Relaxed point defects in ZnSiN2 (P-4m2)

Each is one defect in a periodic cell, named by the atoms that it adds and removes. Nearby atoms may have rearranged, and its site needn't be the most stable one. Unless it was free, the lattice is the bulk crystal's, which may come from another functional.

One interstitial Cl atom (ClN38Si19Zn19, charge -1), loosely relaxed in r2SCAN:
77
Lattice="-5.9685 5.9685 -4.5728 0 -8.9527 -4.5728 -2.9842 -2.9842 9.1455" pbc="T T T"
Si -4.474 -4.478 -6.852
N -4.46 -2.99 -5.938
Zn -2.978 -5.97 -4.556
Zn -2.99 -2.985 -4.591
Zn -5.946 -2.903 -4.639
Zn -5.938 0.024 -4.586
Zn -5.96 3.024 -4.576
N -5.883 -4.37 -3.338
N -3 -1.503 -3.254
N -3.036 -7.452 -3.205
N -2.956 -4.468 -3.233
N -5.959 -1.463 -3.246
N -5.942 1.51 -3.222
N -0.203 -7.348 -3.078
N -6.048 4.427 -3.136
Si -7.445 -4.448 -2.461
Si -1.489 -4.463 -2.269
Si -4.468 -4.447 -2.324
Si -7.435 -1.491 -2.292
Si -4.47 -1.497 -2.31
Si -1.501 -1.52 -2.327
Si -4.457 1.5 -2.289
Si -1.61 -7.407 -2.176
N -4.482 -5.955 -1.394
N -7.436 -2.995 -1.386
N -4.462 -0.012 -1.369
N -1.524 -0.013 -1.397
N -1.561 -8.938 -1.282
N -1.55 -5.903 -1.252
N -4.457 -2.976 -1.345
N -1.502 -2.971 -1.325
N -7.428 -0.017 -1.34
N -4.458 2.977 -1.339
Zn -3.081 -8.872 -0.009
Zn -5.947 -3.021 -0.002
Zn -2.986 -2.971 0.027
Zn -5.934 -0.104 -0.038
Zn -3.081 0.004 0.026
Zn -5.934 2.983 0.042
Zn -2.937 -5.898 0.083
Cl -7.465 -5.539 0.198
Zn -5.402 -5.962 0.279
Zn -0.582 -0.003 0.271
N -5.922 1.377 1.218
N -5.9 -7.518 1.418
N -2.978 -7.427 1.373
N -2.914 -4.428 1.418
N -5.968 -1.526 1.358
N -3.003 -1.487 1.388
N -5.75 -4.358 1.481
Si -7.478 1.434 2.107
Si -7.453 -4.531 2.187
Si -1.432 -4.464 2.337
Si -7.46 -1.523 2.294
Si -4.498 -1.487 2.331
Si -4.542 1.488 2.256
Si -4.44 -7.486 2.362
Si -4.363 -4.414 2.422
Si -1.537 -1.515 2.39
N -7.459 2.959 2.584
N -7.456 -3.017 3.209
N -7.477 0.001 3.19
N -4.534 0.029 3.229
N -4.452 -8.984 3.279
N -4.44 -5.978 3.272
N -1.489 -3.003 3.316
N -4.417 -2.92 3.339
Zn -2.955 -9.004 4.587
Zn -2.959 -6.072 4.556
Zn -5.985 -2.986 4.566
Zn -6.02 0.029 4.567
Zn -2.956 -2.977 4.683
N -3.07 -4.598 5.82
N -3.049 -1.376 5.845
N -2.98 -7.497 5.937
N -5.974 -1.483 5.904
Si -4.472 -1.477 6.836

One interstitial Cl atom (ClN38Si19Zn19, charge +1), loosely relaxed in r2SCAN:
77
Lattice="-5.9685 5.9685 -4.5728 0 -8.9527 -4.5728 -2.9842 -2.9842 9.1455" pbc="T T T"
N -6.014 -1.449 -7.676
Si -4.471 -4.494 -6.795
N -4.451 -2.982 -5.904
Zn -2.97 -2.99 -4.552
Zn -5.947 -2.907 -4.613
Zn -2.959 -5.97 -4.542
Zn -5.96 0.036 -4.536
Zn -5.969 3.015 -4.55
N -5.908 -4.407 -3.332
N -2.981 -7.454 -3.196
N -2.967 -4.477 -3.212
N -5.958 -1.475 -3.225
N -2.983 -1.501 -3.225
N -5.962 1.515 -3.199
N -6.022 4.426 -3.103
Si -7.442 -4.347 -2.5
Si -4.472 -4.456 -2.303
Si -1.487 -4.468 -2.261
Si -7.442 -1.481 -2.285
Si -4.465 -1.502 -2.287
Si -1.49 -1.519 -2.297
Si -4.465 1.494 -2.27
Si -1.53 -7.424 -2.187
N -4.513 -5.964 -1.364
N -7.442 -3.005 -1.372
N -4.466 -0.015 -1.351
N -1.477 -0.011 -1.364
N -1.53 -8.942 -1.286
N -1.512 -5.93 -1.274
N -4.476 -2.989 -1.331
N -1.487 -2.978 -1.316
N -7.45 -0.016 -1.331
N -4.448 2.965 -1.306
Cl -7.489 -5.971 -0.298
Zn -3.06 -8.879 -0.019
Zn -5.965 -3.019 0.01
Zn -2.987 -2.976 0.024
Zn -5.948 -0.09 -0.038
Zn -3.086 -0.002 0.028
Zn -5.938 2.98 -0.003
Zn -2.925 -5.932 0.053
Zn -5.404 -5.973 0.342
Zn -0.62 -0.001 0.358
N -5.927 1.418 1.237
N -5.919 -7.522 1.448
N -2.982 -7.446 1.374
N -2.977 -4.452 1.395
N -5.978 -1.521 1.356
N -2.995 -1.493 1.388
N -5.916 -4.422 1.45
Si -7.458 1.354 2.076
Si -1.478 -4.474 2.329
Si -7.462 -1.515 2.304
Si -4.5 -1.492 2.317
Si -4.501 1.483 2.27
Si -4.439 -7.495 2.375
Si -7.45 -4.461 2.35
Si -4.442 -4.439 2.385
Si -1.534 -1.526 2.398
N -7.42 2.98 2.673
N -7.466 0.015 3.207
N -4.524 0.019 3.228
N -4.432 -8.99 3.291
N -4.464 -5.976 3.268
N -7.457 -2.972 3.283
N -1.515 -3.015 3.312
N -4.47 -2.949 3.297
Zn -2.941 -9.004 4.606
Zn -2.981 -6.057 4.558
Zn -5.966 -2.974 4.615
Zn -3.008 -2.989 4.619
Zn -5.994 0.016 4.589
N -3.031 -4.557 5.838
N -3.023 -1.419 5.841
N -2.98 -7.494 5.94
N -5.965 -1.479 5.935
Si -4.464 -1.482 6.858

One interstitial Cl atom (ClN38Si19Zn19, charge +3, atomic moments summing to 1.6 μB), loosely relaxed in r2SCAN:
77
Lattice="-5.9685 5.9685 -4.5728 0 -8.9527 -4.5728 -2.9842 -2.9842 9.1455" pbc="T T T"
Cl -5.972 -1.488 -7.538
Si -4.468 -4.483 -6.836
N -4.419 -3.011 -5.828
Zn -2.99 -5.976 -4.555
Zn -5.982 2.945 -4.555
Zn -2.899 -3.055 -4.501
Zn -5.963 -2.982 -4.538
Zn -5.952 0.024 -4.546
N -5.95 -1.468 -3.26
N -3.004 -1.523 -3.257
N -3.094 -7.466 -3.194
N -5.951 -4.482 -3.233
N -2.971 -4.521 -3.197
N -5.945 1.507 -3.217
N -5.983 4.528 -3.187
Si -7.439 -1.44 -2.35
Si -7.439 -4.484 -2.304
Si -4.478 -4.48 -2.271
Si -1.504 -4.497 -2.252
Si -4.477 -1.494 -2.288
Si -1.53 -1.545 -2.329
Si -4.466 1.495 -2.265
Si -1.942 -7.473 -1.953
N -7.412 -6.03 -1.419
N -7.38 -2.932 -1.423
N -1.575 -0.061 -1.397
N -7.449 0.006 -1.351
N -4.517 -5.973 -1.327
N -4.475 -2.985 -1.338
N -1.494 -3.001 -1.335
N -4.469 -0.004 -1.339
N -4.474 2.987 -1.324
N -1.56 -8.979 -1.237
N -1.544 -5.965 -1.243
Zn -6.014 -5.946 0.004
Zn -5.961 -2.974 0.002
Zn -2.989 -2.954 0.002
Zn -5.959 -0.043 -0.019
Zn -3 -0.011 0.017
Zn -5.962 2.988 0.007
Zn -3.096 -8.993 0.094
Zn -3.086 -5.907 0.067
N -6.003 -7.422 1.33
N -3.001 -7.436 1.333
N -6.011 1.457 1.298
N -5.857 -4.464 1.38
N -2.924 -4.436 1.353
N -5.966 -1.508 1.355
N -2.99 -1.475 1.365
Si -4.507 -7.414 2.245
Si -7.478 1.433 2.23
Si -1.452 -4.454 2.306
Si -4.355 -4.444 2.317
Si -7.432 -1.504 2.307
Si -4.479 -1.484 2.304
Si -1.525 -1.498 2.319
Si -4.601 1.489 2.302
Si -7.019 -4.479 2.615
N -4.542 -8.901 3.187
N -4.454 -5.952 3.238
N -7.482 -0.017 3.232
N -7.387 -2.966 3.327
N -4.445 -2.968 3.264
N -1.482 -2.974 3.256
N -4.517 0.008 3.256
Zn -2.966 -8.542 4.294
N -2.896 -10.456 4.602
Zn -2.955 -5.957 4.573
Zn -2.958 -2.979 4.607
Zn -6.01 0.009 4.591
Zn -5.871 -2.944 4.666
N -3.011 -4.509 5.899
N -5.966 -1.465 5.94
N -2.978 -7.531 5.955
N -2.99 -1.508 5.97
Si -4.488 -1.497 6.878
Zn -3.006 -3.411 8.875

One interstitial Cl atom (ClN38Si19Zn19, atomic moments summing to 0.7 μB), loosely relaxed in r2SCAN:
77
Lattice="-5.9685 5.9685 -4.5728 0 -8.9527 -4.5728 -2.9842 -2.9842 9.1455" pbc="T T T"
N -6.037 -1.44 -7.676
Si -4.47 -4.472 -6.848
N -4.453 -2.98 -5.921
Zn -2.971 -5.969 -4.555
Zn -2.978 -2.994 -4.566
Zn -5.946 -2.905 -4.625
Zn -5.969 3.024 -4.556
Zn -5.953 0.037 -4.548
N -5.896 -4.382 -3.338
N -2.987 -7.455 -3.202
N -2.962 -4.475 -3.22
N -5.953 -1.468 -3.23
N -2.988 -1.505 -3.234
N -5.964 1.513 -3.201
N -6.079 4.401 -3.086
Si -7.446 -4.381 -2.479
Si -4.472 -4.452 -2.314
Si -1.487 -4.469 -2.267
Si -7.429 -1.486 -2.281
Si -4.464 -1.498 -2.293
Si -1.492 -1.52 -2.305
Si -4.466 1.503 -2.274
Si -1.538 -7.422 -2.193
N -4.488 -5.959 -1.38
N -7.434 -3.002 -1.372
N -4.464 -0.011 -1.356
N -1.5 -0.013 -1.376
N -1.543 -8.935 -1.283
N -1.516 -5.926 -1.273
N -4.468 -2.983 -1.334
N -1.495 -2.98 -1.32
N -7.442 -0.017 -1.33
N -4.455 2.98 -1.325
Zn -3.07 -8.865 -0.014
Cl -7.469 -6.106 -0.041
Zn -5.962 -3.026 0.005
Zn -2.987 -2.974 0.029
Zn -5.943 -0.089 -0.034
Zn -3.083 -0.004 0.029
Zn -5.938 2.989 0.01
Zn -2.92 -5.927 0.061
Zn -5.383 -5.963 0.32
Zn -0.607 0.003 0.326
N -5.917 1.407 1.229
N -2.965 -7.437 1.384
N -2.967 -4.447 1.403
N -5.981 -1.525 1.354
N -3.014 -1.494 1.394
N -5.862 -7.544 1.464
N -5.884 -4.41 1.451
Si -7.463 1.402 2.092
Si -7.448 -4.477 2.31
Si -1.473 -4.471 2.339
Si -7.465 -1.512 2.299
Si -4.511 -1.488 2.322
Si -4.508 1.487 2.263
Si -4.418 -7.502 2.39
Si -4.432 -4.434 2.395
Si -1.559 -1.529 2.411
N -7.446 2.99 2.588
N -7.47 0.011 3.198
N -4.529 0.025 3.227
N -4.422 -8.998 3.309
N -4.453 -5.974 3.273
N -7.458 -2.982 3.262
N -1.528 -3.02 3.331
N -4.467 -2.942 3.306
Zn -2.925 -9.019 4.605
Zn -2.972 -6.059 4.562
Zn -5.976 -2.975 4.605
Zn -6.002 0.027 4.586
Zn -3.011 -2.982 4.65
N -3.049 -4.575 5.834
N -3.042 -1.39 5.837
N -2.981 -7.499 5.937
N -5.971 -1.481 5.928
Si -4.466 -1.479 6.855

One interstitial Cl atom (ClN38Si19Zn19, charge +2, atomic moments summing to 0.8 μB), loosely relaxed in r2SCAN:
77
Lattice="-5.9685 5.9685 -4.5728 0 -8.9527 -4.5728 -2.9842 -2.9842 9.1455" pbc="T T T"
N -6.007 -1.449 -7.688
Si -4.468 -4.492 -6.799
N -4.454 -2.984 -5.899
Zn -2.972 -2.992 -4.553
Zn -5.945 -2.907 -4.609
Zn -2.962 -5.97 -4.542
Zn -5.959 0.03 -4.536
Zn -5.97 3.008 -4.544
N -5.912 -4.418 -3.316
N -2.977 -7.454 -3.199
N -2.967 -4.473 -3.211
N -5.96 -1.479 -3.221
N -2.981 -1.502 -3.219
N -5.963 1.508 -3.198
N -6.018 4.432 -3.111
Si -7.451 -4.315 -2.516
Si -4.465 -4.454 -2.294
Si -1.487 -4.467 -2.256
Si -7.447 -1.478 -2.282
Si -4.467 -1.505 -2.28
Si -1.496 -1.522 -2.282
Si -4.466 1.493 -2.271
Si -1.526 -7.426 -2.189
N -4.507 -5.965 -1.364
N -7.446 -3.001 -1.371
N -1.479 -0.011 -1.359
N -1.524 -8.942 -1.285
N -1.507 -5.933 -1.278
N -4.476 -2.989 -1.326
N -1.487 -2.98 -1.311
N -7.451 -0.015 -1.329
N -4.468 -0.013 -1.349
N -4.448 2.968 -1.311
Cl -7.489 -5.934 -0.327
Zn -3.057 -8.881 -0.019
Zn -5.964 -3.011 0.012
Zn -2.988 -2.977 0.029
Zn -5.949 -0.084 -0.037
Zn -3.091 -0.004 0.032
Zn -5.933 2.982 -0.012
Zn -2.918 -5.936 0.052
Zn -5.391 -5.972 0.338
Zn -0.623 -0.005 0.356
N -5.924 1.432 1.249
N -5.919 -7.513 1.44
N -2.985 -7.45 1.374
N -2.978 -4.457 1.392
N -5.919 -4.426 1.441
N -5.979 -1.515 1.356
N -2.994 -1.492 1.388
Si -7.453 1.32 2.07
Si -1.48 -4.474 2.328
Si -7.457 -1.52 2.311
Si -4.497 -1.489 2.315
Si -4.489 1.48 2.277
Si -4.444 -7.497 2.376
Si -7.447 -4.464 2.353
Si -4.442 -4.442 2.382
Si -1.533 -1.524 2.394
N -7.436 2.979 2.649
N -7.466 0.008 3.213
N -4.521 0.016 3.232
N -4.437 -8.989 3.293
N -4.462 -5.974 3.27
N -7.457 -2.977 3.282
N -4.475 -2.953 3.289
N -1.512 -3.013 3.309
Zn -2.947 -8.995 4.604
Zn -2.981 -6.055 4.558
Zn -5.967 -2.982 4.614
Zn -3.013 -2.991 4.604
Zn -5.99 0.012 4.593
N -3.03 -1.435 5.848
N -2.977 -7.486 5.941
N -3.029 -4.544 5.854
N -5.968 -1.485 5.931
Si -4.477 -1.48 6.865
